Relaxed structures: amorphous Ge37Ga9Se54

A learned potential made each cell by melting and quenching, and set its density. DFT then relaxed only the atoms.

A cell of the glass (Ga8Ge30Se44), relaxed in r2SCAN-D3:
82
Lattice="13.0229 0 0 0 13.0229 0 0 0 13.0229" pbc="T T T"
Se 2.603 0.55 0.16
Se 2.451 6.694 0.171
Ga 8.07 11.344 0.413
Ge 8.84 1.87 0.635
Se 7.802 9.016 0.618
Se 5.631 6.157 0.781
Ge 3.129 3.004 0.874
Se 4.335 10.272 1.247
Se 9.307 6.014 1.322
Ga 1.89 10.144 1.52
Se 12.326 4.377 1.685
Ge 12.693 0.466 1.847
Ge 9.926 3.811 1.891
Ge 0.903 2.59 2.263
Se 4.872 1.25 2.512
Ge 7.298 1.347 2.58
Se 1.028 8.302 2.739
Ga 5.213 11.943 2.733
Se 7.662 11.941 2.816
Se 1.154 11.921 3.113
Se 10.824 0.545 3.373
Se 6.128 4.478 3.884
Se 10.504 10.121 3.93
Ga 12.906 9.969 3.953
Se 5.432 7.843 4.05
Se 9.766 4.029 4.342
Ge 7.635 2.784 4.62
Se 0.634 3.149 4.639
Ge 9.755 7.67 4.58
Se 11.957 6.563 4.786
Ga 11.389 2.25 4.923
Se 4.483 11.342 4.953
Ge 3.16 8.594 5.264
Ge 6.796 6.251 5.392
Ge 6.307 9.651 5.581
Se 4.073 1.923 5.771
Ge 1.622 1.192 6.094
Se 2.426 6.211 6.207
Se 0.612 9.759 6.291
Ge 10.437 10.827 6.349
Se 8.342 12.102 6.462
Ge 12.282 7.719 6.824
Se 7.441 2.757 7.006
Se 9.92 8.448 7.041
Ge 4.669 5.785 7.134
Ge 5.043 12.881 7.079
Se 11.252 1.831 7.271
Se 4.519 9.388 7.411
Ge 9.029 1.078 7.604
Ge 4.001 3.391 7.699
Ge 12.573 11.449 7.902
Se 1.578 2.905 8.056
Ge 0.777 6.199 8.237
Se 2.868 12.178 8.271
Ge 4.263 7.548 8.982
Se 1.899 8.145 9.343
Ge 2.736 1.172 9.415
Se 11.984 9.641 9.459
Se 4.877 2.193 9.586
Se 8.222 10.159 9.674
Ge 6.765 12.281 9.749
Se 8.554 1.001 9.902
Ge 10.659 6.204 9.983
Ge 10.376 11.402 10.155
Se 12.38 0.555 10.616
Se 8.059 6.411 10.673
Se 10.845 3.891 10.754
Se 4.991 8.658 11.006
Ge 1.364 1.418 11.366
Ga 7.453 8.653 11.364
Ga 1.191 8.069 11.739
Se 1.642 3.773 11.787
Ge 4.351 6.148 11.772
Se 12.001 7.067 12.015
Ge 3.994 11.451 12.043
Se 6.418 12.616 12.234
Se 7.299 3.136 12.308
Ga 12.433 4.693 12.262
Se 1.152 10.42 12.296
Ge 11.2 0.706 12.794
Ge 7.609 5.385 12.84
Se 10.418 11.383 12.751

A cell of the glass (Ga6Ge29Se42), relaxed in r2SCAN-D3:
77
Lattice="12.7662 0 0 0 12.7662 0 0 0 12.7662" pbc="T T T"
Ge 4.19 3.199 0.018
Se 9.031 12.19 0.041
Ga 5.67 6.511 0.117
Se 7.108 8.505 0.375
Ge 11.117 0.73 0.534
Ge 11.473 8.206 0.638
Ge 2.825 8.569 0.718
Se 10.075 6.192 0.848
Ge 7.3 0.761 0.881
Se 2.65 1.353 0.942
Se 0.749 6.971 1.174
Se 12.586 11.57 1.816
Se 8.03 2.715 2.048
Ge 5.734 3.486 2.048
Se 11.867 3.412 2.13
Se 5.97 12.012 2.098
Se 5.544 5.842 2.56
Ge 11.116 9.801 2.61
Ga 4.001 0.436 2.75
Ge 7.55 7.563 2.666
Ge 1.108 2.185 2.773
Ge 0.253 5.375 2.971
Se 2.222 4.185 3.571
Se 9.351 11.068 3.577
Se 5.869 9.169 3.7
Ge 0.337 0.013 4.022
Se 4.927 2.315 4.056
Se 2.659 11.863 4.207
Se 12.429 8.92 4.461
Ge 7.135 1.063 4.669
Ga 11.826 6.609 4.702
Se 9.49 5.876 4.796
Se 2.805 7.378 4.869
Ge 7.787 10.079 5.104
Ga 4.931 8.119 5.654
Se 11.194 2.479 5.765
Ga 8.511 7.869 6.076
Se 7.309 3.2 6.205
Ge 9.559 4.026 6.402
Se 5.71 0.095 6.703
Se 6.475 6.563 6.678
Ge 11.688 10.256 6.731
Se 2.202 2.41 6.771
Ge 4.05 4.219 6.754
Se 12.738 5.738 6.799
Ge 2.866 12.666 6.887
Ge 1.778 7.394 6.982
Se 4.537 9.556 7.607
Se 0.239 12.409 7.57
Ge 6.818 10.743 7.666
Se 9.352 12.543 7.755
Ge 11.258 1.227 7.854
Se 0.984 9.392 7.903
Se 9.887 8.387 8.055
Ge 6.697 1.782 8.259
Se 3.125 6.099 8.46
Ge 11.152 6.472 8.561
Se 9.638 4.635 8.675
Ge 5.327 7.428 8.898
Se 4.907 3.378 9.016
Ga 2.735 2.16 9.152
Se 3.004 12.668 9.778
Ge 8.405 0.544 9.968
Se 6.759 11.415 10.121
Ge 11.903 1.994 10.193
Se 1.034 3.441 10.264
Se 12.514 6.712 10.436
Ge 12.085 9.21 11.043
Se 12.257 12.69 11.244
Se 10.238 3.079 11.505
Ge 4.711 12.121 11.493
Se 7.056 5.064 11.639
Ge 8.603 6.974 11.646
Se 5.917 1.612 11.818
Se 3.646 6.949 11.835
Se 1.508 9.834 11.852
Ge 11.898 4.729 12.409

A cell of the glass (Ga8Ge30Se44), relaxed in r2SCAN-D3:
82
Lattice="13.0229 0 0 0 13.0229 0 0 0 13.0229" pbc="T T T"
Ge 8.111 2.973 0.026
Se 8.478 0.253 0.261
Ge 2.091 2.844 0.438
Se 4.682 3.195 0.415
Se 11.154 7.351 0.452
Ga 8.696 7.498 0.719
Se 10.486 3.706 0.856
Se 7.975 9.751 0.93
Se 1.726 4.883 1.948
Ge 5.877 8.753 1.959
Se 4.62 10.974 1.953
Se 2.218 0.947 2.123
Ge 4.196 5.065 2.128
Se 11.628 11.945 2.085
Ge 4.501 1.562 2.254
Ge 1.048 10.189 2.947
Ge 6.258 12.734 2.853
Ga 9.862 4.742 3.031
Se 8.717 6.831 3.092
Ge 9.893 10.386 3.15
Ge 10.303 1.189 3.394
Se 11.994 8.817 3.399
Se 2.638 8.345 3.757
Se 4.479 3.287 3.994
Ge 1.909 3.218 4.285
Se 8.588 3.21 4.332
Se 11.843 4.943 4.413
Se 6.155 8.793 4.557
Ge 6.606 6.243 4.71
Se 4.788 12.615 4.843
Se 8.966 12.602 4.757
Se 1.398 11.657 5.12
Se 11.947 1.491 5.407
Ge 11.768 7.42 5.429
Ge 1.287 7.385 5.539
Ge 8.417 9.093 5.543
Ge 3.476 10.152 5.602
Ge 2.309 5.195 5.982
Ge 10.457 3.565 6.072
Se 2.501 1.736 6.477
Ga 10.647 12.75 6.476
Se 8.298 6.717 6.579
Se 11.229 10.404 6.928
Ge 5.896 12.728 6.939
Se 4.401 5.307 7.148
Ge 0.499 10.678 7.09
Se 6.508 1.943 7.299
Se 7.634 11.107 7.428
Ga 4.31 2.92 7.549
Se 1.86 8.758 7.482
Se 0.545 4.751 7.761
Se 4.097 11.888 8.239
Ge 1.055 2.224 8.417
Se 9.958 0.374 8.754
Ge 7.297 6.784 8.981
Se 0.863 12.017 9.028
Se 12.018 7.692 9.548
Ge 6.748 10.183 9.567
Se 8.636 8.671 9.715
Ge 11.131 2.467 9.757
Se 3.149 2.66 9.803
Ge 0.674 6.049 9.814
Ga 11.724 12.272 9.946
Ga 4.034 0.414 10.084
Se 2.882 6.655 10.295
Se 8.747 3.06 10.608
Ge 8.895 5.505 10.578
Ge 2.626 9.829 10.642
Se 6.154 1.074 10.839
Se 10.631 10.654 11.382
Ge 7.18 12.064 11.454
Se 0.016 4.569 11.559
Se 12.162 0.999 11.654
Ga 12.119 8.75 11.683
Se 4.746 8.857 11.834
Se 2.958 12.167 11.846
Ge 10.877 5.389 12.11
Se 7.426 5.911 12.498
Ge 5.056 11.165 12.606
Se 1.194 9.248 12.726
Ge 2.858 7.231 12.758
Ga 10.73 12.529 12.995

A cell of the glass (Ga8Ge30Se44), relaxed in r2SCAN-D3:
82
Lattice="13.0229 0 0 0 13.0229 0 0 0 13.0229" pbc="T T T"
Ge 0.053 12.61 0.347
Se 2.437 0.54 0.455
Se 6.681 8.203 0.499
Se 10.412 6.561 0.726
Ga 4.681 7.077 1.19
Se 6.145 11.948 1.304
Ge 10.103 3.854 1.384
Se 7.55 4.404 1.409
Ge 8.226 6.719 1.424
Se 3.177 9.22 1.412
Se 0.517 3.69 1.498
Ga 0.733 8.473 1.533
Se 9.466 1.158 1.564
Ge 5.306 1.313 1.725
Se 12.382 10.49 1.741
Ga 4.564 10.955 2.783
Ge 7.535 1.593 2.924
Ge 2.344 3.087 2.909
Ge 7.781 10.794 3.027
Se 4.541 5.614 3.118
Se 0.773 7.088 3.423
Se 8.229 7.284 3.78
Se 3.01 12.47 3.808
Se 12.633 0.629 3.892
Se 10.381 4.068 3.935
Ge 10.73 6.657 4.033
Ge 12.749 11.225 4.056
Se 5.881 9.676 4.224
Ge 6.609 5.567 4.421
Ge 8.091 3.488 4.491
Se 7.593 12.853 4.624
Ge 2.751 8.032 4.669
Ge 1.902 10.524 4.84
Se 1.317 3.862 5.034
Se 10.999 10.219 5.273
Se 4.873 2.473 5.688
Ge 0.912 1.625 5.757
Ge 9.701 0.485 5.857
Se 5.771 6.463 6.43
Ge 5.241 11.749 6.441
Se 10.511 6.714 6.497
Ge 3.022 0.249 6.558
Ga 12.031 8.52 6.703
Se 8.68 2.718 6.774
Se 1.401 7.729 6.843
Ge 4.056 4.492 7.058
Se 1.356 11.365 7.081
Ga 6.402 2.149 7.503
Se 12.343 2.15 7.591
Se 4.74 9.624 7.631
Ge 12.725 5.048 7.735
Se 8.525 9.882 7.731
Ge 8.701 12.328 7.85
Ge 7.337 5.718 8.352
Ge 2.35 9.507 8.525
Se 6.412 12.954 8.53
Se 5.651 3.818 9.045
Se 12.239 9.329 8.986
Se 2.849 1.029 9.252
Ge 0.908 2.419 9.368
Se 1.703 4.609 9.36
Ge 6.542 9.567 9.511
Ga 10.09 10.28 9.641
Se 11.011 5.643 9.703
Se 10.177 12.651 9.676
Se 6.191 7.188 9.916
Ga 11.561 7.757 10.797
Se 9.046 2.991 11.039
Ge 2.523 7.168 10.977
Se 4.524 11.174 11.243
Ga 2.674 12.651 11.236
Se 12.689 1.91 11.309
Se 0.826 11.041 11.499
Se 9.766 9.067 11.613
Ge 11.182 4.185 11.808
Ge 6.906 4.192 11.901
Ge 2.878 9.595 11.88
Ge 8.381 0.814 12.244
Se 5.994 1.856 12.41
Se 0.388 7.25 12.401
Ge 1.773 2.922 12.546
Se 3.684 5.719 12.562

A cell of the glass (Ga6Ge30Se43), relaxed in r2SCAN-D3:
79
Lattice="12.8753 0 0 0 12.8753 0 0 0 12.8753" pbc="T T T"
Ge 11.166 2.196 0.115
Se 8.657 4.987 0.345
Se 3.243 0.597 0.375
Se 12.071 5.872 0.445
Ge 0.893 4.044 0.843
Se 2.558 6.138 0.79
Ge 12.096 11.856 0.903
Ge 4.838 11.825 1.001
Se 6.054 7.628 1.185
Se 5.241 3.385 1.417
Se 9.509 8.655 1.564
Ga 4.792 5.674 1.728
Se 10.313 0.511 1.781
Ge 1.483 10.989 1.811
Se 3.891 9.891 2.057
Se 6.545 12.717 2.362
Ge 11.564 7.376 2.559
Ge 7.309 3.176 2.821
Se 0.375 9.093 2.969
Se 11.3 4.125 3.468
Se 7.696 5.648 3.525
Se 1.963 3.009 3.739
Se 4.048 6.1 4.09
Ge 4.941 0.342 4.245
Se 0.245 12.707 4.151
Ge 10.813 0.913 4.26
Se 6.224 9.014 4.528
Se 9.705 11.535 4.69
Se 5.928 2.611 4.924
Ga 9.619 5.173 4.894
Ge 0.181 3.921 5.011
Ga 3.828 3.865 4.982
Ge 6.169 6.618 5.343
Ge 12.14 10.652 5.343
Se 10.151 7.515 5.385
Se 2.844 10.537 5.906
Se 0.775 6.009 6.075
Ge 1.471 0.604 6.266
Ge 5.107 10.036 6.329
Se 6.135 12.276 6.42
Se 9.172 3.857 6.808
Ga 8.585 11.897 6.771
Se 12.617 2.51 6.864
Ge 8.055 8.094 6.978
Ge 11.788 7.358 7.226
Se 3.412 3.618 7.368
Se 0.007 11.915 7.624
Se 9.326 9.988 7.992
Ge 1.129 4.415 8.132
Ge 10.299 5.478 8.14
Ge 5.727 4.346 8.309
Ge 1.905 10.342 8.255
Se 9.434 0.66 8.413
Se 5.25 9.104 8.505
Se 8.286 6.566 8.96
Se 5.905 2.103 9.414
Se 2.998 12.449 9.358
Ge 5.427 11.512 9.494
Ge 10.65 11.571 9.702
Se 1.4 7.077 10.029
Se 11.144 4.365 10.115
Ge 7.692 0.485 10.223
Ge 8.287 8.652 10.588
Se 4.977 5.44 10.667
Se 10.887 8.503 10.737
Ge 8.567 4.163 10.943
Ga 12.141 6.423 11.036
Se 1.737 3.407 11.298
Ge 2.674 5.583 11.309
Ge 4.645 2.93 11.549
Ga 1.998 12.275 11.554
Se 12.468 0.311 11.681
Se 8.952 11.17 11.69
Se 5.587 10.601 11.938
Se 8.853 1.924 11.977
Se 1.408 10.072 12.204
Ge 3.787 8.851 12.605
Ge 8.108 7.261 12.834
Ge 10.714 9.934 12.783

A cell of the glass (Ga8Ge30Se44), relaxed in r2SCAN-D3:
82
Lattice="13.0229 0 0 0 13.0229 0 0 0 13.0229" pbc="T T T"
Ge 7.53 7.308 0.077
Se 4.482 3.021 0.221
Se 1.815 1.019 0.317
Se 11.571 5.101 0.449
Ge 3.86 5.511 0.515
Ge 4.832 12.141 0.577
Se 12.214 11.208 0.675
Ge 11.081 7.537 1.067
Ge 12.757 0.432 1.157
Ge 6.389 1.999 1.302
Ge 1.155 9.983 1.562
Se 6.281 10.308 1.675
Se 1.735 4.708 1.831
Se 7.908 3.661 1.976
Ge 2.865 2.423 2.114
Se 9.237 12.75 2.267
Se 0.121 7.878 2.527
Ge 4.39 8.589 2.695
Ge 7.186 11.937 3.139
Se 5.644 0.791 3.272
Ge 2.733 6.178 3.526
Ge 12.594 0.685 3.596
Se 12.849 2.967 3.907
Se 6.25 7.319 3.912
Se 10.042 9.108 3.981
Ge 1.579 10.567 4.016
Se 9.798 5.091 4.192
Ge 7.728 3.428 4.419
Se 4.334 4.358 4.412
Ge 10.405 12.787 4.351
Se 1.771 12.94 4.377
Se 3.706 9.801 4.718
Ga 12.285 7.85 4.899
Ga 7.91 8.609 5.058
Se 0.997 5.961 5.329
Ga 11.045 3.309 5.355
Se 7.341 11.043 5.404
Se 9.416 1.575 5.636
Ge 6.261 5.389 5.644
Ge 9.943 10.82 5.847
Ge 2.844 2.996 5.887
Se 0.013 9.989 5.932
Ge 10.45 6.459 6.104
Se 4.699 1.175 6.463
Ge 2.791 6.688 6.923
Se 8.484 7.407 7.107
Ge 2.329 0.318 7.182
Se 11.718 4.388 7.415
Se 12.13 0.524 7.729
Se 3.366 10.963 7.729
Se 2.958 4.346 7.991
Ge 5.275 5.097 8.097
Ga 1.261 9.809 8.122
Se 6.066 8.764 8.502
Se 1.224 7.483 8.73
Se 10.573 9.951 8.74
Ge 5.352 1.179 8.787
Ge 11.22 2.438 8.946
Se 6.89 12.343 8.865
Se 6.422 3.253 9.28
Ga 11.691 11.948 9.451
Ge 4.993 7.015 9.718
Ge 8.925 1.617 9.817
Se 3.288 1.108 9.985
Se 9.975 6.166 10.025
Ga 3.069 11.756 10.03
Ga 6.521 10.32 10.247
Se 0.76 10.914 10.267
Ga 10.241 8.527 10.624
Se 12.856 2.707 10.747
Ge 2.782 7.676 10.806
Ge 12.608 5.767 11.213
Se 10.252 12.86 11.198
Se 2.467 5.312 11.482
Se 6.249 5.958 11.491
Se 4.485 10.53 11.591
Se 8.297 9.45 11.839
Se 9.161 2.926 12.003
Se 12.258 8.321 12.039
Ge 11.347 1.729 12.344
Ge 9.4 5.435 12.267
Se 6.821 0.361 12.688
